Relaxed surfaces of La4CoCu3 (Pm)

Miller indices refer to the conventional cell with roughly a = 7.4 Å, b = 4.6 Å, c = 5.7 Å, beta = 90.0°. A slab's termination, or an adsorbate's site, needn't be the most stable one. Unless it was free, the lattice is the bulk crystal's, which may come from another functional.

A (101) slab (6 Co, 18 Cu and 24 La atoms), relaxed in r2SCAN+rVV10 with the first 20 atoms held:
48
Lattice="4.5666 0 0 0 18.5563 0 0 0 28.3303" pbc="T T F"
La 2.283 3.296 11.539
La 2.283 12.574 11.539
La 0 0.446 12.305
La 0 9.724 12.305
La 0 5.78 13.108
La 0 15.058 13.108
Cu 2.283 7.968 13.522
Cu 2.283 17.246 13.522
Cu 0 2.948 13.907
Cu 0 12.226 13.907
Cu 2.283 3.976 14.451
Cu 2.283 13.254 14.451
Co 0 8.245 14.787
Co 0 17.523 14.787
La 2.283 1.116 15.154
La 2.283 10.394 15.154
La 2.283 6.538 16.025
La 2.283 15.816 16.025
La 0 3.689 16.791
La 0 12.967 16.791
La 0 6.267 8.109
La 0 15.545 8.109
La 0 2.601 8.676
La 0 11.879 8.676
Cu 2.283 4.632 9.006
Cu 2.283 13.91 9.006
Cu 0 9.007 9.521
Cu 0 18.285 9.521
Cu 2.283 0.769 9.841
Cu 2.283 10.047 9.841
Co 0 4.982 10.225
Co 0 14.26 10.225
La 2.283 7.179 10.691
La 2.283 16.457 10.691
La 0 8.922 17.605
La 0 18.201 17.605
Cu 2.283 1.979 17.928
Cu 2.283 11.257 17.928
Cu 0 6.091 18.61
Cu 0 15.369 18.61
Cu 2.283 7.122 18.866
Cu 2.283 16.4 18.866
Co 0 2.107 19.057
Co 0 11.385 19.057
La 2.283 4.255 19.755
La 2.283 13.533 19.755
La 2.283 0.569 20.297
La 2.283 9.847 20.297

A (101) slab (12 Co, 36 Cu and 48 La atoms, net moment 0.2 μB), relaxed in r2SCAN+rVV10 with the first 36 atoms held:
96
Lattice="9.1332 0 0 0 18.5563 0 0 0 29.0963" pbc="T T F"
La 2.283 0.053 12.305
La 6.85 0.053 12.305
La 2.283 9.331 12.305
La 6.85 9.331 12.305
La 0 6.482 13.071
La 4.567 6.482 13.071
La 0 15.76 13.071
La 4.567 15.76 13.071
La 0 2.537 13.874
La 4.567 2.537 13.874
La 0 11.815 13.874
La 4.567 11.815 13.874
Cu 2.283 4.725 14.288
Cu 6.85 4.725 14.288
Cu 2.283 14.004 14.288
Cu 6.85 14.004 14.288
Cu 0 8.983 14.673
Cu 4.567 8.983 14.673
Cu 0 18.261 14.673
Cu 4.567 18.261 14.673
Cu 2.283 0.734 15.217
Cu 6.85 0.734 15.217
Cu 2.283 10.012 15.217
Cu 6.85 10.012 15.217
Co 0 5.002 15.553
Co 4.567 5.002 15.553
Co 0 14.28 15.553
Co 4.567 14.28 15.553
La 2.283 7.152 15.92
La 6.85 7.152 15.92
La 2.283 16.43 15.92
La 6.85 16.43 15.92
La 2.283 3.296 16.791
La 6.85 3.296 16.791
La 2.283 12.574 16.791
La 6.85 12.574 16.791
La 2.283 15.257 8.234
La 6.85 15.257 8.234
La 0 3.19 8.735
La 4.567 3.19 8.735
La 0 12.165 8.769
La 4.567 12.165 8.769
La 0 8.538 9.409
La 4.567 8.538 9.409
La 0 18.128 9.466
La 4.567 18.128 9.466
Cu 2.283 1.579 9.741
Cu 6.85 1.579 9.741
Cu 2.283 10.544 9.72
Cu 6.85 10.544 9.72
Cu 0 15.083 10.154
Cu 4.567 15.083 10.154
Cu 0 5.732 10.281
Cu 4.567 5.732 10.281
Cu 2.283 6.772 10.588
Cu 6.85 6.772 10.588
Co 0 1.793 10.948
Co 4.567 1.793 10.948
Cu 2.283 16.106 10.858
Cu 6.85 16.106 10.858
Co 0 10.889 11.054
Co 4.567 10.889 11.054
La 2.283 3.943 11.446
La 6.85 3.943 11.446
La 2.283 13.097 11.419
La 6.85 13.097 11.419
La 0 0.677 17.544
La 4.567 0.677 17.544
La 0 9.718 17.58
La 4.567 9.718 17.58
La 0 5.607 18.328
La 4.567 5.607 18.328
Cu 2.283 7.918 18.682
Cu 6.85 7.918 18.682
Cu 2.283 17.129 18.74
Cu 6.85 17.129 18.74
La 0 14.988 18.821
La 4.567 14.988 18.821
Co 0 17.766 19.243
Co 4.567 17.766 19.243
Cu 0 12.027 19.364
Cu 4.567 12.027 19.364
Cu 0 2.875 19.556
Cu 4.567 2.875 19.556
Cu 2.283 3.72 19.603
Cu 6.85 3.72 19.603
Cu 2.283 12.862 19.583
Cu 6.85 12.862 19.583
Co 0 8.02 19.818
Co 4.567 8.02 19.818
La 2.283 0.79 20.441
La 6.85 0.79 20.441
La 2.283 10.096 20.558
La 6.85 10.096 20.558
La 2.283 6.429 21.028
La 6.85 6.429 21.028

A (10-1) slab (6 Co, 18 Cu and 24 La atoms), relaxed in r2SCAN+rVV10 with the first 16 atoms held:
48
Lattice="4.5666 0 0 0 18.7913 0 0 0 27.9217" pbc="T T F"
La 2.283 4.689 12.249
La 2.283 14.085 12.249
La 0 7.426 12.834
La 0 16.822 12.834
La 0 2.168 13.736
La 0 11.564 13.736
Cu 2.283 9.244 14.157
Cu 2.283 18.64 14.157
Co 0 4.978 14.411
Co 0 14.373 14.411
Cu 2.283 3.852 15.051
Cu 2.283 13.248 15.051
Cu 0 9.03 15.301
Cu 0 18.426 15.301
La 2.283 6.667 15.672
La 2.283 16.062 15.672
La 2.283 8.265 7.991
La 2.283 17.661 7.991
La 0 1.818 8.283
La 0 11.214 8.283
La 0 5.632 9.372
La 0 15.028 9.372
Cu 2.283 3.325 9.655
Co 0 8.71 9.658
Cu 2.283 12.721 9.655
Co 0 18.105 9.658
Cu 2.283 7.207 10.634
Cu 2.283 16.603 10.634
Cu 0 3.05 10.845
Cu 0 12.446 10.845
La 2.283 0.669 11.099
La 2.283 10.064 11.099
La 2.283 1.259 16.683
La 2.283 10.654 16.683
La 0 4.143 17.161
La 0 13.539 17.161
Co 0 1.747 18.628
Co 0 11.143 18.628
Cu 2.283 5.953 18.725
La 0 8.212 18.662
Cu 2.283 15.348 18.725
La 0 17.608 18.662
Cu 2.283 0.587 19.368
Cu 2.283 9.983 19.368
Cu 0 5.433 19.655
Cu 0 14.828 19.655
La 2.283 3.31 20.009
La 2.283 12.706 20.009

A (102) slab (8 Co, 24 Cu and 32 La atoms), relaxed in r2SCAN+rVV10 with the first 32 atoms held:
64
Lattice="4.5666 0 0 0 31.9142 0 0 0 24.7805" pbc="T T F"
Co 0 7.934 10.428
Co 0 23.891 10.428
Cu 0 12.002 10.702
La 0 14.945 10.732
Cu 0 27.959 10.702
La 0 30.902 10.732
La 0 2.999 11.07
La 2.283 5.949 11.136
La 0 18.956 11.07
La 2.283 21.906 11.136
La 2.283 9.894 11.384
La 2.283 25.851 11.384
Cu 2.283 12.837 11.513
Cu 2.283 28.794 11.513
Cu 2.283 0.971 11.744
Cu 2.283 16.928 11.744
Co 0 0.881 13.036
Co 0 16.838 13.036
Cu 0 4.949 13.31
La 0 7.892 13.34
Cu 0 20.906 13.31
La 0 23.849 13.34
La 0 11.903 13.678
La 2.283 14.853 13.744
La 0 27.86 13.678
La 2.283 30.81 13.744
La 2.283 2.841 13.992
La 2.283 18.798 13.992
Cu 2.283 5.783 14.121
Cu 2.283 21.741 14.121
Cu 2.283 9.875 14.352
Cu 2.283 25.832 14.352
Cu 0 3.067 8.286
La 0 6.043 8.253
Cu 0 19.024 8.286
La 0 22 8.253
La 2.283 0.892 8.468
Co 0 14.923 8.491
La 2.283 16.849 8.468
Co 0 30.88 8.491
La 0 9.693 8.577
La 2.283 13.089 8.552
La 0 25.65 8.577
La 2.283 29.046 8.552
Cu 2.283 3.864 8.924
Cu 2.283 19.821 8.924
Cu 2.283 7.911 9.06
Cu 2.283 23.868 9.06
Co 0 9.825 15.473
Co 0 25.783 15.473
La 0 0.74 16.005
Cu 0 13.725 15.993
La 0 16.697 16.005
Cu 0 29.682 15.993
La 0 4.888 16.215
La 0 20.845 16.215
La 2.283 7.953 16.337
La 2.283 23.91 16.337
Cu 2.283 14.543 16.492
Cu 2.283 30.5 16.492
La 2.283 11.607 16.684
La 2.283 27.564 16.684
Cu 2.283 2.844 16.764
Cu 2.283 18.801 16.764

A (001) slab (4 Co, 12 Cu and 16 La atoms, net moment 0.5 μB), relaxed in r2SCAN+rVV10 with the first 12 atoms held:
32
Lattice="4.5666 0 0 0 15.0396 0 0 0 26.733" pbc="T T F"
Cu 0 4.027 11.686
Cu 0 11.547 11.686
La 2.283 6.241 11.778
La 2.283 13.761 11.778
Co 0 0.228 13.354
La 2.283 2.336 13.379
Co 0 7.748 13.354
La 2.283 9.856 13.379
La 0 5.08 14.464
Cu 2.283 7.216 14.534
La 0 12.6 14.464
Cu 2.283 14.735 14.534
La 2.283 1.54 8.032
La 0 12.299 8.756
Co 0 14.83 8.919
La 0 4.969 9.033
Cu 2.283 14.08 9.057
Cu 2.283 7.179 9.161
Cu 2.283 3.417 10.484
Cu 2.283 11.093 10.613
La 0 8.801 10.686
La 0 1.224 10.82
La 0 1.151 15.915
La 0 8.694 15.988
Cu 2.283 10.95 16.126
Cu 2.283 3.48 16.182
Cu 0 3.983 17.03
Cu 0 11.361 17.334
La 2.283 13.343 17.453
La 2.283 6.118 17.599
Co 0 7.923 18.134
La 2.283 9.626 18.747

A (210) slab (8 Co, 24 Cu and 32 La atoms), relaxed in r2SCAN+rVV10 with the first 32 atoms held:
64
Lattice="11.8306 0 0 -0.0927 11.0691 0 0 0 25.4146" pbc="T T F"
Cu 10.865 0.45 10.736
Co 4.925 2.118 10.722
Cu 10.819 5.985 10.736
Co 4.878 7.653 10.722
La 8.027 2.141 10.899
La 7.981 7.675 10.899
La 2.204 0.539 10.995
La 2.158 6.073 10.995
La 5.546 4.928 11.505
La 5.499 10.463 11.505
La 11.534 3.219 11.577
La 11.488 8.753 11.577
Cu 2.824 3.288 11.775
Cu 8.738 4.924 11.79
Cu 2.777 8.822 11.775
Cu 8.691 10.458 11.79
Cu 7.34 0.421 13.638
Co 1.399 2.089 13.625
Cu 7.293 5.955 13.638
Co 1.353 7.623 13.625
La 4.502 2.111 13.801
La 4.456 7.646 13.801
La 10.51 0.509 13.897
La 10.463 6.044 13.897
La 2.02 4.899 14.408
La 1.974 10.433 14.408
La 8.009 3.189 14.479
La 7.962 8.724 14.479
Cu 11.129 3.258 14.677
Cu 5.212 4.894 14.692
Cu 11.083 8.793 14.677
Cu 5.166 10.429 14.692
La 11.692 1.844 7.908
La 11.646 7.378 7.908
Cu 2.635 0.55 8.095
La 5.979 1.027 8.136
Cu 2.589 6.084 8.095
La 5.933 6.562 8.136
La 9.258 4.592 8.621
La 9.212 10.126 8.621
La 3.381 3.32 8.74
La 3.335 8.854 8.74
Co 9.605 1.826 8.812
Co 9.559 7.36 8.812
Cu 0.591 4.705 8.948
Cu 0.544 10.239 8.948
Cu 6.337 3.757 8.959
Cu 6.291 9.291 8.959
Co 9.735 1.958 16.335
Co 9.689 7.493 16.335
Cu 3.891 0.595 16.492
Cu 3.844 6.129 16.492
La 0.973 2.026 16.617
La 0.927 7.561 16.617
La 7.077 0.545 16.75
La 7.031 6.079 16.75
Cu 1.811 4.814 17.325
Cu 1.765 10.349 17.325
Cu 7.715 3.289 17.382
La 4.51 3.423 17.385
La 10.344 4.698 17.423
Cu 7.669 8.824 17.382
La 4.464 8.957 17.385
La 10.297 10.233 17.423
